Relaxed point defects in AlSnAgS4 (P4122)

Each is one defect in a periodic cell, named by the atoms that it adds and removes. Nearby atoms may have rearranged, and its site needn't be the most stable one. Unless it was free, the lattice is the bulk crystal's, which may come from another functional.

Al in place of one S atom (Ag8Al9S31Sn8, charge -3), loosely relaxed in r2SCAN:
56
Lattice="-7.4233 -7.4233 0 7.4233 -7.4233 0 0 -7.4233 10.4974" pbc="T T T"
S -1.811 -11.473 0.027
Sn 3.679 -5.707 0.025
S -1.625 -7.336 0.133
S 5.579 -7.371 0.246
Sn -3.941 -5.698 0.338
Ag 2.069 -9.27 1.206
Ag -5.476 -9.321 1.428
S 0.179 -5.818 2.23
S -3.184 -9.168 2.348
Sn -1.545 -3.706 2.349
S -0.065 -13.132 2.439
Al -1.282 -7.659 2.361
S -3.454 -13.05 2.633
Al -1.785 -14.858 2.698
Sn -1.714 -11.171 2.652
S 3.968 -9.13 2.734
S 0.146 -9.375 2.848
S -0.061 -16.575 2.914
Ag 2.206 -12.997 3.555
Ag 1.898 -5.54 4.011
Al 4.568 -12.604 4.121
S -1.696 -7.11 4.638
S -1.83 -14.926 5.138
Sn -3.823 -9.08 5.143
S -1.588 -10.957 5.161
Al 0.163 -9.4 5.244
Al -0.041 -16.554 5.343
S 1.849 -11.006 5.348
Sn 3.675 -9.149 5.283
S 1.512 -14.793 5.444
S -5.905 -10.961 5.394
S 1.72 -7.557 5.45
S 5.474 -10.872 5.525
Ag -2.025 -12.935 6.695
Ag 5.508 -13.091 6.768
S 0.024 -9.173 7.62
S 0.007 -16.556 7.73
Al 1.706 -14.865 7.811
Sn 1.681 -18.537 7.913
S 3.339 -16.627 7.892
S 3.414 -13.112 7.941
Sn 1.731 -11.097 7.904
S 3.41 -9.138 7.896
Al 1.714 -7.421 7.938
S 0.091 -13.038 8.038
S -7.358 -13.143 8.077
S -4.057 -13.07 8.059
Ag -1.962 -9.242 9.109
Ag -1.948 -16.81 9.246
S 1.777 -14.75 10.234
S -5.901 -14.883 10.297
S 1.469 -18.719 10.408
Al 0.024 -13.089 10.414
S -1.601 -11.325 10.421
S 1.82 -11.347 10.445
Al -0.073 -20.584 10.487

Al in place of one S atom (Ag8Al9S31Sn8, charge +2, atomic moments summing to 0.7 μB), loosely relaxed in r2SCAN:
56
Lattice="-7.4233 -7.4233 0 7.4233 -7.4233 0 0 -7.4233 10.4974" pbc="T T T"
Sn -3.802 -5.681 0.018
Al -0.046 -5.645 0.02
S -1.778 -11.365 0.087
Sn 3.692 -5.69 0.057
S -1.807 -3.964 0.065
S -1.793 -7.349 0.215
S 5.636 -7.323 0.192
Ag -5.658 -9.308 1.242
Ag 1.909 -9.364 1.303
S 0.106 -13.159 2.438
Al -1.526 -7.593 2.538
S -0.182 -5.692 2.469
Al -1.722 -14.869 2.626
S -3.417 -13.054 2.638
Ag 2.709 -12.025 2.647
Sn -1.539 -11.357 2.624
Sn 5.54 -11.122 2.675
S 3.87 -9.044 2.723
S -3.68 -8.772 2.683
S 7.262 -9.24 2.791
S -0.059 -9.29 2.87
Al 3.27 -14.165 3.755
Ag 1.853 -5.577 3.914
S -2.157 -7.17 4.87
S -1.75 -14.872 5.062
Al -0.035 -16.555 5.191
S 1.961 -11.087 5.216
S -5.647 -10.887 5.244
S -1.742 -10.841 5.168
S 1.763 -14.829 5.33
S 5.68 -10.805 5.29
Al 0.292 -9.489 5.266
Sn -3.724 -9.245 5.307
Sn 3.755 -9.137 5.29
S 1.716 -7.578 5.415
Ag -1.886 -12.895 6.607
Ag 5.522 -12.829 6.649
S 0.152 -16.525 7.622
S 0.115 -9.286 7.628
Sn 1.726 -18.555 7.823
S 3.495 -16.596 7.814
S 3.485 -9.2 7.84
S -3.967 -13.069 7.937
Sn 1.808 -11.178 7.93
Al 1.743 -7.436 7.852
Al 1.77 -14.807 7.953
S -7.331 -13.084 8.016
S 3.492 -13.105 7.982
S 0.111 -13.065 8.07
Ag -1.811 -16.734 9.15
Ag -1.846 -9.337 9.173
S -5.753 -14.783 10.24
S 1.66 -18.748 10.382
S 1.735 -14.75 10.368
Al -0.027 -20.537 10.455
S 1.777 -11.395 10.496

Al in place of one S atom (Ag8Al9S31Sn8, charge +4, atomic moments summing to 0.7 μB), loosely relaxed in r2SCAN:
56
Lattice="-7.4233 -7.4233 0 7.4233 -7.4233 0 0 -7.4233 10.4974" pbc="T T T"
S -1.859 -11.299 0.033
Sn -3.723 -5.627 0.013
S 5.571 -7.28 0.17
S -1.729 -7.238 0.272
S 1.63 -7.12 0.458
Ag 1.745 -9.61 1.333
Ag -5.697 -9.38 1.265
S -0.175 -12.988 2.432
Al -1.758 -14.769 2.596
Sn -1.748 -11.07 2.596
S -3.641 -9.356 2.643
S 3.881 -9.191 2.625
Al -2.157 -7.6 2.603
Al 2.284 -7.384 2.643
S -3.508 -5.665 2.555
S 3.825 -5.691 2.597
S -0.222 -9.099 2.745
Sn -1.644 -3.712 2.654
S -0.15 -16.478 2.816
Ag 1.848 -12.828 3.866
S 1.684 -7.466 4.814
S -1.869 -14.892 5.034
S -1.878 -7.504 4.977
Ag -4.201 -12.861 5.116
Al -0.103 -16.552 5.232
S 1.718 -14.928 5.223
S -5.751 -10.902 5.249
S -1.804 -10.89 5.188
Al -0.106 -9.138 5.178
S 1.72 -10.821 5.26
S 5.582 -10.841 5.276
Sn -3.798 -9.205 5.254
Sn 3.69 -9.184 5.274
Ag -1.891 -12.96 6.637
Ag 5.459 -12.986 6.552
Al 1.745 -14.839 7.504
S 0.097 -9.039 7.576
S 0.052 -16.515 7.674
Sn 1.628 -18.502 7.809
S 3.393 -16.561 7.821
Sn 1.718 -11.048 7.81
S 3.395 -9.052 7.801
S -4.049 -13.06 7.9
S 3.385 -13.101 7.906
S 0.026 -20.49 8.034
S 0.138 -13.134 7.967
Al -5.744 -14.784 8.172
Ag -1.889 -9.238 9.078
Ag -1.947 -16.62 9.167
Al -0.105 -12.986 10.234
S 1.706 -18.838 10.355
Sn 3.684 -13.014 10.42
S 1.682 -11.348 10.362
Al -0.091 -20.479 10.469
S -5.706 -14.705 10.459
S -1.776 -11.343 10.453

Al in place of one S atom (Ag8Al9S31Sn8, charge -2, atomic moments summing to 0.7 μB), loosely relaxed in r2SCAN:
56
Lattice="-7.4233 -7.4233 0 7.4233 -7.4233 0 0 -7.4233 10.4974" pbc="T T T"
S -1.825 -11.452 0.037
Sn 3.671 -5.712 0.034
S -1.664 -7.35 0.134
S 5.588 -7.352 0.225
Sn -3.944 -5.697 0.355
Ag 2.028 -9.277 1.238
Ag -5.503 -9.326 1.394
S 0.125 -5.808 2.244
Sn -1.629 -3.723 2.343
S -0.048 -13.122 2.432
S -3.254 -9.171 2.419
Al -1.334 -7.656 2.373
S -3.457 -13.058 2.635
Sn -1.72 -11.179 2.642
Al -1.772 -14.851 2.674
S 3.956 -9.106 2.732
S -0.096 -16.624 2.885
S 0.109 -9.36 2.858
Ag 2.172 -12.987 3.63
Ag 1.881 -5.55 3.989
Al 4.565 -12.587 4.171
S -1.76 -7.127 4.681
S -1.793 -14.921 5.117
S -1.651 -10.911 5.172
Sn -3.796 -9.085 5.15
Al -0.023 -16.573 5.307
S 1.849 -11.002 5.338
Al 0.159 -9.39 5.253
Sn 3.693 -9.134 5.286
S 1.583 -14.821 5.413
S -5.821 -10.938 5.355
S 1.722 -7.555 5.449
S 5.5 -10.872 5.53
Ag -2.012 -12.927 6.675
Ag 5.517 -13.06 6.799
S 0.049 -9.2 7.629
S 0.042 -16.561 7.701
Al 1.728 -14.862 7.824
Sn 1.72 -18.539 7.901
S 3.388 -16.606 7.859
S 3.419 -13.105 7.946
Sn 1.741 -11.114 7.91
S 3.418 -9.154 7.888
Al 1.73 -7.422 7.934
S 0.1 -13.051 8.014
S -7.331 -13.124 8.069
S -4.027 -13.074 8.079
Ag -1.927 -9.253 9.13
Ag -1.917 -16.803 9.222
S 1.775 -14.768 10.248
S -5.892 -14.872 10.292
S 1.505 -18.705 10.392
Al 0.016 -13.112 10.406
S -1.643 -11.361 10.411
S 1.802 -11.364 10.447
Al -0.066 -20.559 10.48

Al in place of one Ag atom (Ag7Al9S32Sn8, charge +2), loosely relaxed in r2SCAN:
56
Lattice="-7.4233 -7.4233 0 7.4233 -7.4233 0 0 -7.4233 10.4974" pbc="T T T"
Al -0.024 -5.668 0.048
Sn 3.734 -5.679 0.046
S 1.77 -3.96 0.006
S -1.715 -11.379 0.078
S -1.827 -3.946 0.086
S -1.826 -7.316 0.223
S 5.718 -7.306 0.219
Ag 1.893 -9.355 1.314
Ag -5.529 -9.279 1.305
S 0.049 -13.071 2.536
S -0.184 -5.658 2.493
Al -1.738 -14.879 2.648
S -3.407 -13.075 2.614
Sn -1.746 -11.104 2.629
Sn -1.759 -3.677 2.639
S -3.486 -9.197 2.681
S 3.945 -9.197 2.671
Al -1.786 -7.461 2.655
S -3.659 -5.641 2.657
S -0.089 -16.613 2.797
S -0.096 -9.195 2.794
Al 1.855 -12.996 3.929
Ag 1.88 -5.547 3.914
S -1.754 -14.94 5.069
S -1.763 -7.525 5.075
Al -0.022 -16.593 5.216
S 1.793 -11.091 5.206
S -1.759 -10.922 5.192
S 5.661 -10.911 5.199
Sn -3.67 -9.181 5.238
Al -0.029 -9.213 5.211
Sn 3.757 -9.187 5.228
S 1.786 -14.806 5.323
S -5.645 -10.843 5.254
S 1.774 -7.61 5.371
Ag -1.852 -12.967 6.585
Ag 5.503 -12.963 6.574
S 0.126 -16.557 7.645
S 0.119 -9.258 7.641
Sn 1.745 -18.544 7.823
S 3.471 -16.572 7.785
S 3.478 -9.254 7.778
Al 1.76 -7.451 7.819
S -3.955 -13.078 7.868
Sn 1.752 -11.177 7.949
Al 1.761 -14.811 7.959
S -7.315 -13.087 7.998
S 3.484 -13.079 7.967
S 0.093 -13.085 8.101
Ag -1.876 -16.723 9.165
Ag -1.874 -9.299 9.166
S -5.654 -14.764 10.267
Al 0.042 -20.515 10.411
S 1.773 -18.792 10.403
S 1.767 -14.744 10.373
Sn -3.746 -13.1 10.421

Sn in place of one S atom (Ag8Al8S31Sn9, charge -2), loosely relaxed in r2SCAN:
56
Lattice="-7.4233 -7.4233 0 7.4233 -7.4233 0 0 -7.4233 10.4974" pbc="T T T"
S -1.783 -11.399 0.014
Sn -3.68 -5.678 0.026
S -1.601 -7.383 0.095
S 5.633 -7.321 0.17
Ag -5.558 -9.296 1.337
Ag 1.89 -9.295 1.276
S 0.072 -5.711 2.345
S -0.136 -13.103 2.407
Al -1.568 -7.463 2.51
Sn -1.749 -3.723 2.55
Al -1.803 -14.833 2.629
S -3.493 -13.048 2.566
Sn -1.763 -11.173 2.609
S -3.448 -9.268 2.645
S 3.899 -9.033 2.698
S -0.139 -16.622 2.821
S -0.063 -9.259 2.828
Sn -3.597 -5.792 2.805
Ag 1.911 -5.535 3.984
Ag 1.605 -12.908 4.093
S -1.75 -14.884 5.075
S -1.712 -7.567 5.1
S -1.764 -10.926 5.201
Sn -3.68 -9.186 5.218
Sn 3.749 -9.142 5.235
Al -0.034 -16.596 5.283
S -5.663 -10.894 5.307
S 1.749 -10.854 5.34
S 5.674 -10.809 5.319
Al 0.008 -9.194 5.293
S 1.749 -14.976 5.434
S 1.768 -7.513 5.463
Ag 5.517 -12.958 6.537
Ag -1.904 -12.942 6.658
S 0.103 -16.566 7.7
S 0.083 -9.195 7.696
S 3.478 -16.619 7.792
S 3.461 -9.172 7.829
Sn 1.706 -18.535 7.881
Al 1.787 -14.849 7.851
S 3.479 -13.067 7.895
Sn 1.757 -11.107 7.887
Al 1.729 -7.433 7.89
S -7.341 -13.086 8.009
S -3.972 -13.077 7.975
S 0.152 -13.08 8.022
Ag -1.893 -16.792 9.138
Ag -1.908 -9.278 9.159
S -5.771 -14.804 10.252
S 1.828 -14.754 10.264
Al 0.001 -20.526 10.432
S 1.651 -18.736 10.372
S -1.609 -11.376 10.426
S 1.824 -11.367 10.438
Al 0.047 -13.101 10.465
Sn 3.72 -13.1 10.481

Sn in place of one S atom (Ag8Al8S31Sn9, charge -1, atomic moments summing to 0.6 μB), loosely relaxed in r2SCAN:
56
Lattice="-7.4233 -7.4233 0 7.4233 -7.4233 0 0 -7.4233 10.4974" pbc="T T T"
S -1.789 -11.39 0.014
Sn -3.748 -5.629 0.008
S -1.665 -7.372 0.175
S 5.622 -7.323 0.159
Ag -5.538 -9.279 1.332
Ag 1.938 -9.293 1.253
S -0.133 -13.113 2.376
S 0.011 -5.731 2.389
Al -1.492 -7.564 2.545
Al -1.794 -14.843 2.615
S -3.486 -13.05 2.565
Sn -1.76 -11.179 2.597
S -3.419 -9.221 2.635
Sn -1.766 -3.695 2.565
S 3.902 -9.046 2.721
S -0.127 -16.629 2.81
S 0.001 -9.327 2.828
Sn -3.67 -5.735 2.808
Ag 1.91 -5.547 3.969
Ag 1.482 -12.932 4.168
S -1.69 -7.558 5.042
S -1.727 -14.871 5.068
S -1.757 -10.929 5.189
Sn -3.665 -9.195 5.218
Al -0.027 -16.597 5.272
S -5.653 -10.893 5.286
S 5.671 -10.801 5.321
Al 0.036 -9.219 5.283
Sn 3.777 -9.116 5.268
S 1.772 -14.995 5.435
S 1.8 -10.868 5.352
S 1.785 -7.524 5.451
Ag 5.512 -12.964 6.505
Ag -1.897 -12.935 6.659
S 0.106 -16.562 7.696
S 0.089 -9.203 7.682
S 3.488 -16.621 7.783
S 3.471 -9.165 7.845
Sn 1.707 -18.535 7.851
Al 1.788 -14.846 7.863
S 3.484 -13.071 7.896
Sn 1.765 -11.115 7.906
Al 1.728 -7.433 7.881
S -7.344 -13.083 7.982
S -3.973 -13.071 7.962
S 0.146 -13.079 8.037
Ag -1.873 -16.751 9.166
Ag -1.897 -9.288 9.153
S -5.778 -14.791 10.242
S 1.634 -18.723 10.348
S 1.806 -14.742 10.277
Al -0.02 -20.528 10.399
S -1.637 -11.372 10.449
Al 0.017 -13.101 10.489
Sn 3.714 -13.098 10.477
S 1.813 -11.366 10.456

Sn in place of one Ag atom (Ag7Al8S32Sn9, charge +3), loosely relaxed in r2SCAN:
56
Lattice="-7.4233 -7.4233 0 7.4233 -7.4233 0 0 -7.4233 10.4974" pbc="T T T"
Sn 3.733 -5.687 0.048
S -1.73 -11.377 0.057
Al -0.026 -5.673 0.062
S 1.771 -3.96 0.055
S -1.813 -3.946 0.079
S -1.82 -7.32 0.222
S 5.71 -7.311 0.207
Ag 1.893 -9.385 1.306
Ag -5.531 -9.247 1.293
S -0.039 -13.082 2.449
S -0.179 -5.658 2.503
Al -1.782 -14.906 2.636
S -3.418 -13.075 2.612
Sn -1.808 -11.064 2.595
S -3.569 -5.645 2.599
Sn -1.71 -3.644 2.625
S -3.509 -9.172 2.698
S 3.938 -9.21 2.678
Al -1.755 -7.482 2.656
S -0.076 -16.588 2.804
S -0.096 -9.21 2.789
Sn 1.848 -13.001 3.919
Ag 1.882 -5.546 3.91
S -1.73 -14.928 5.064
S -1.776 -7.527 5.082
Al -0.044 -16.634 5.231
S -1.733 -10.941 5.171
S 5.65 -10.916 5.194
Al -0.046 -9.183 5.214
Sn 3.789 -9.141 5.247
S 1.794 -11.014 5.272
S -5.641 -10.853 5.254
Sn -3.631 -9.241 5.271
S 1.784 -14.879 5.41
S 1.775 -7.605 5.363
Ag -1.823 -12.962 6.593
Ag 5.476 -12.962 6.582
S 0.116 -9.252 7.644
S 0.123 -16.56 7.654
Sn 1.739 -18.541 7.819
S 3.473 -16.578 7.805
S -3.955 -13.074 7.821
S 3.481 -9.242 7.786
Al 1.757 -7.451 7.803
Al 1.756 -14.813 8.023
S -7.318 -13.084 7.966
S 3.467 -13.069 7.981
Sn 1.748 -11.156 8.033
S 0.097 -13.078 8.125
Ag -1.877 -16.722 9.165
Ag -1.87 -9.303 9.166
S -5.649 -14.756 10.243
Al 0.035 -20.519 10.344
Sn -3.724 -13.105 10.339
S 1.781 -18.81 10.391
S 1.766 -14.751 10.405

Sn in place of one Ag atom (Ag7Al8S32Sn9, charge +1), loosely relaxed in r2SCAN:
56
Lattice="-7.4233 -7.4233 0 7.4233 -7.4233 0 0 -7.4233 10.4974" pbc="T T T"
Al 0.04 -5.679 0.011
Sn 3.764 -5.68 0.019
S -1.695 -11.401 0.108
S -1.688 -7.377 0.099
S 5.739 -7.303 0.244
Ag 1.858 -9.358 1.298
Ag -5.554 -9.273 1.311
S -3.458 -5.704 2.283
S -0.117 -5.663 2.44
Al -1.757 -7.459 2.537
Sn -1.744 -3.701 2.547
S -3.389 -13.08 2.606
S 0.07 -13.079 2.565
Al -1.72 -14.871 2.662
Sn -1.699 -11.126 2.662
S -3.479 -9.225 2.66
S 3.934 -9.199 2.652
S -0.1 -16.638 2.822
S -0.1 -9.164 2.812
Ag 1.932 -5.531 3.864
Sn 2.23 -12.957 4.197
S -1.869 -7.481 5.023
S -1.783 -14.982 5.082
S 5.553 -10.95 5.151
S -1.787 -10.882 5.222
Sn -3.744 -9.236 5.233
Sn 3.657 -9.139 5.225
Al -0.105 -16.731 5.273
S -5.694 -10.945 5.29
Al -0.103 -9.05 5.286
S 1.571 -10.729 5.354
S 1.727 -7.468 5.419
S 1.618 -15.096 5.47
Ag -1.826 -12.972 6.541
Ag 5.511 -12.968 6.605
S 0.055 -16.64 7.717
S 0.051 -9.142 7.729
S 3.457 -16.614 7.807
S -3.955 -13.071 7.804
S 3.455 -9.203 7.798
Sn 1.711 -18.551 7.865
Al 1.737 -14.866 7.935
S 3.437 -13.062 7.926
Al 1.725 -7.416 7.854
Sn 1.705 -11.094 7.952
S -7.337 -13.075 8.055
S 0.106 -13.078 8.073
Ag -1.932 -16.839 9.182
Ag -1.934 -9.241 9.214
S -5.605 -14.754 10.267
S 1.81 -14.754 10.346
Sn -3.61 -13.133 10.283
S 1.833 -18.812 10.406
Al 0.097 -20.516 10.491
S -1.702 -11.354 10.485
S 1.807 -11.378 10.496

Sn in place of one Ag atom (Ag7Al8S32Sn9, charge +2, atomic moments summing to 0.7 μB), relaxed in r2SCAN:
56
Lattice="-7.4233 -7.4233 0 7.4233 -7.4233 0 0 -7.4233 10.4974" pbc="T T T"
Al 0.004 -5.676 0.037
Sn 3.739 -5.688 0.031
S 1.787 -3.957 0.029
S -1.763 -3.943 0.044
S -1.732 -11.384 0.065
S -1.756 -7.344 0.169
S 5.698 -7.32 0.202
Ag 1.882 -9.372 1.299
Ag -5.541 -9.259 1.303
S -0.068 -13.099 2.44
S -3.467 -5.682 2.455
S -0.132 -5.662 2.473
Al -1.779 -14.9 2.634
S -3.428 -13.08 2.603
Sn -1.785 -11.09 2.614
Al -1.736 -7.473 2.609
Sn -1.713 -3.675 2.599
S -3.494 -9.186 2.683
S 3.935 -9.214 2.675
S -0.088 -16.605 2.81
S -0.092 -9.207 2.803
Ag 1.902 -5.534 3.905
Sn 1.918 -12.975 3.958
S -1.749 -14.948 5.07
S -1.8 -7.514 5.06
S -1.75 -10.919 5.191
S 5.619 -10.924 5.183
Al -0.056 -16.663 5.25
S -5.658 -10.889 5.273
Sn -3.672 -9.233 5.26
Al -0.05 -9.141 5.25
Sn 3.739 -9.137 5.253
S 1.718 -10.863 5.357
S 1.762 -7.539 5.394
S 1.728 -14.981 5.453
Ag -1.825 -12.967 6.577
Ag 5.489 -12.964 6.587
S 0.098 -16.598 7.683
S 0.089 -9.195 7.689
Sn 1.737 -18.545 7.841
S 3.473 -16.598 7.809
S -3.95 -13.07 7.832
S 3.478 -9.208 7.807
Al 1.749 -7.432 7.832
Al 1.752 -14.836 7.976
S -7.325 -13.077 8.001
S 3.456 -13.062 7.959
Sn 1.735 -11.119 8
S 0.107 -13.074 8.103
Ag -1.889 -16.763 9.174
Ag -1.897 -9.294 9.183
S -5.636 -14.753 10.26
Sn -3.678 -13.118 10.345
Al 0.039 -20.523 10.396
S 1.795 -18.817 10.404
S 1.783 -14.755 10.371

Sn in place of one Al atom (Ag16Al15S64Sn17, charge +1), relaxed in r2SCAN:
112
Lattice="7.4233 7.4233 -10.4974 7.4233 -7.4233 -10.4974 -7.4233 7.4233 -10.4974" pbc="T T T"
Al 5.621 7.393 -28.809
S 7.319 5.67 -28.685
S 5.653 7.324 -26.404
S 5.651 3.958 -26.299
S 9.199 3.952 -26.193
Al 7.429 5.665 -26.237
S 7.523 5.663 -23.798
S 3.496 5.67 -23.67
Sn 9.165 3.719 -23.631
S 3.473 9.198 -23.57
S 7.527 1.767 -23.438
Ag 5.545 5.545 -22.297
S 1.766 7.528 -21.181
S 1.871 3.542 -21.076
S 1.772 10.894 -21.054
Sn 0.001 1.754 -20.994
Sn 3.795 1.753 -21.015
Al 7.424 1.758 -20.994
Sn 11.053 1.752 -20.973
S 9.174 3.487 -21.046
Sn 3.716 9.168 -20.991
S 5.674 3.487 -20.941
S 12.979 0.033 -20.778
S 5.677 0.087 -20.815
S 5.656 7.525 -20.809
Ag 1.883 5.573 -19.667
Ag 1.884 12.925 -19.66
S 7.321 1.768 -18.549
S -0.092 9.192 -18.548
Al 5.669 -0.002 -18.362
S -0.134 1.766 -18.431
S 3.949 1.771 -18.44
S 11.355 1.77 -18.403
Sn 5.683 3.719 -18.357
Al -1.755 7.435 -18.368
Al 5.666 7.43 -18.37
S 3.947 9.197 -18.417
Sn -1.742 11.13 -18.366
S 3.949 -1.766 -18.32
S 11.354 -1.777 -18.313
Sn -1.8 3.746 -18.312
S 3.949 5.655 -18.32
S 7.325 -1.764 -18.189
S -0.108 5.651 -18.19
S 7.325 5.663 -18.19
Ag 1.935 1.891 -17.025
Ag 9.29 1.89 -17.031
Ag 1.891 9.316 -17.048
S 5.654 -0.093 -15.925
S -1.762 7.323 -15.931
S 5.658 7.324 -15.928
S 5.649 -3.465 -15.798
Al 7.417 -1.748 -15.751
S -1.779 3.956 -15.774
S 5.648 3.952 -15.795
Al 7.419 5.665 -15.751
S 9.202 -3.468 -15.716
Sn 3.712 -1.739 -15.747
Sn 11.135 -1.737 -15.748
S 1.775 3.958 -15.693
S 9.196 3.958 -15.689
Sn -3.71 5.687 -15.742
Al 0.008 5.675 -15.74
Sn 3.712 5.684 -15.744
S 1.767 -0.1 -15.562
S 9.187 -0.101 -15.559
S 1.771 7.33 -15.566
Ag -1.864 9.316 -14.458
Ag 5.49 9.316 -14.464
Ag -1.889 1.893 -14.428
Ag 5.533 1.894 -14.443
S 7.533 -1.774 -13.301
S 0.1 5.659 -13.302
S 7.53 5.669 -13.303
Sn 9.225 -3.678 -13.178
S 3.475 -1.768 -13.171
S -3.93 5.646 -13.177
S 3.476 5.658 -13.17
Al 1.759 0.007 -13.12
Al 9.179 0.011 -13.122
S 3.478 1.774 -13.073
Sn 1.747 3.711 -13.122
Sn 9.166 3.706 -13.124
Al 1.755 7.421 -13.128
S -3.929 9.195 -13.088
S 3.476 9.196 -13.051
S 0.098 1.768 -12.941
S 7.516 1.767 -12.942
Ag 5.542 -1.853 -11.824
Ag -1.88 5.522 -11.805
Ag 5.54 5.5 -11.831
S 1.767 0.103 -10.682
S -5.555 7.456 -10.712
S 1.746 7.511 -10.675
S 1.774 3.474 -10.554
Sn 3.708 1.745 -10.499
Al 0 1.757 -10.496
Al 7.423 1.757 -10.496
S 5.555 -3.882 -10.414
S -1.773 3.473 -10.439
S 5.653 3.471 -10.437
S 5.657 0.104 -10.309
Ag 1.88 -1.877 -9.194
Ag 1.882 5.524 -9.189
S -0.097 1.769 -8.052
S 3.951 1.774 -7.92
Sn -1.746 3.712 -7.872
S 3.928 -1.753 -7.821
Ag 1.89 1.89 -6.564
S 1.773 -0.1 -5.085
Al 1.804 -0.03 -2.68
S 0.135 1.765 -2.562

Al in place of one Sn atom (Ag16Al17S64Sn15, charge -1), relaxed in r2SCAN:
112
Lattice="7.4233 7.4233 -10.4974 7.4233 -7.4233 -10.4974 -7.4233 7.4233 -10.4974" pbc="T T T"
Al 5.665 7.427 -28.871
S 7.326 5.659 -28.691
S 5.652 7.319 -26.429
S 5.65 3.947 -26.298
S 9.196 3.954 -26.189
Al 7.422 5.667 -26.243
S 7.516 5.66 -23.796
S 3.494 5.675 -23.667
Sn 9.167 3.712 -23.616
S 3.47 9.195 -23.573
S 3.518 1.774 -23.458
S 7.521 1.767 -23.457
Ag 5.543 5.506 -22.268
S 1.764 7.524 -21.18
S 1.868 0.163 -21.148
S 9.178 3.468 -21.056
Al 3.711 1.747 -20.994
Sn 11.133 1.742 -20.995
Al 0.081 1.751 -20.981
Al 7.339 1.751 -21.007
S 1.868 3.417 -21.024
S 5.554 3.418 -20.964
Sn 3.71 9.167 -20.994
S 1.77 10.897 -21.048
S 13.094 0.108 -20.806
S 5.552 0.162 -20.841
S 5.656 7.523 -20.809
Ag 1.878 5.508 -19.721
Ag 9.299 5.525 -19.689
S 7.304 1.767 -18.561
S -0.1 1.767 -18.532
S 3.903 1.773 -18.53
S -0.099 9.189 -18.549
Al 5.613 0.029 -18.433
S 11.361 1.771 -18.416
Sn -1.746 3.712 -18.373
Sn 5.616 3.685 -18.434
Al -1.759 7.419 -18.367
Al 5.669 7.416 -18.366
S 3.952 9.194 -18.416
Sn -1.75 11.139 -18.366
S 3.928 -1.781 -18.324
S 11.364 -1.769 -18.326
S 3.928 5.675 -18.322
S 7.311 -1.752 -18.199
S 7.305 5.642 -18.197
S -0.094 5.661 -18.194
Ag 1.926 1.89 -17.058
Ag 9.283 1.889 -17.064
Ag 1.888 9.31 -17.045
S 5.646 -0.096 -15.947
S -1.766 7.327 -15.927
S 5.662 7.325 -15.921
S 5.65 -3.474 -15.797
S 5.641 3.95 -15.824
S -1.776 3.954 -15.801
Sn 3.719 5.672 -15.751
S 9.203 -3.474 -15.668
Al 7.42 -1.758 -15.743
Sn 11.125 -1.751 -15.741
Sn 3.715 -1.736 -15.749
S 1.771 3.947 -15.691
S 9.193 3.949 -15.695
Al -0.001 5.667 -15.747
Al 7.425 5.665 -15.749
S 1.765 -0.097 -15.564
S 9.184 -0.099 -15.569
S 1.77 7.319 -15.56
Ag 5.533 1.892 -14.46
Ag -1.89 1.889 -14.446
Ag -1.929 9.316 -14.433
S 7.54 -1.781 -13.295
S 0.095 5.658 -13.298
S 7.534 5.67 -13.293
S 3.479 -1.767 -13.167
S -3.931 5.642 -13.168
S 3.48 5.655 -13.166
Sn 9.228 -3.738 -13.058
Al 1.757 -0.004 -13.125
Al 9.176 -0.008 -13.125
S 3.477 1.77 -13.075
Sn 1.748 3.716 -13.126
Sn 9.165 3.722 -13.123
Al 1.756 7.427 -13.118
S 3.483 9.196 -13.075
S 7.54 -5.657 -12.93
S 0.097 1.764 -12.942
S 7.517 1.765 -12.945
Ag 5.545 -1.9 -11.804
Ag 5.545 5.54 -11.796
Ag -1.878 5.563 -11.763
S 1.764 0.097 -10.68
S 1.748 7.532 -10.686
S 1.774 3.473 -10.554
Sn 3.711 1.74 -10.498
Al -0.003 1.755 -10.493
Al 7.424 1.755 -10.5
S 5.666 -3.956 -10.436
S -1.771 3.473 -10.442
S 5.648 3.472 -10.44
S 5.656 0.097 -10.314
Ag 1.876 5.542 -9.199
Ag -5.548 5.565 -9.231
S -0.095 1.766 -8.048
S 3.944 1.768 -7.92
Sn -1.744 3.722 -7.871
S 3.941 -1.768 -7.828
Ag 1.89 1.89 -6.534
Sn 3.706 -1.736 -5.245
S 1.776 -0.096 -5.047
Ag -1.862 1.892 -3.929
Al 1.809 0.03 -2.561
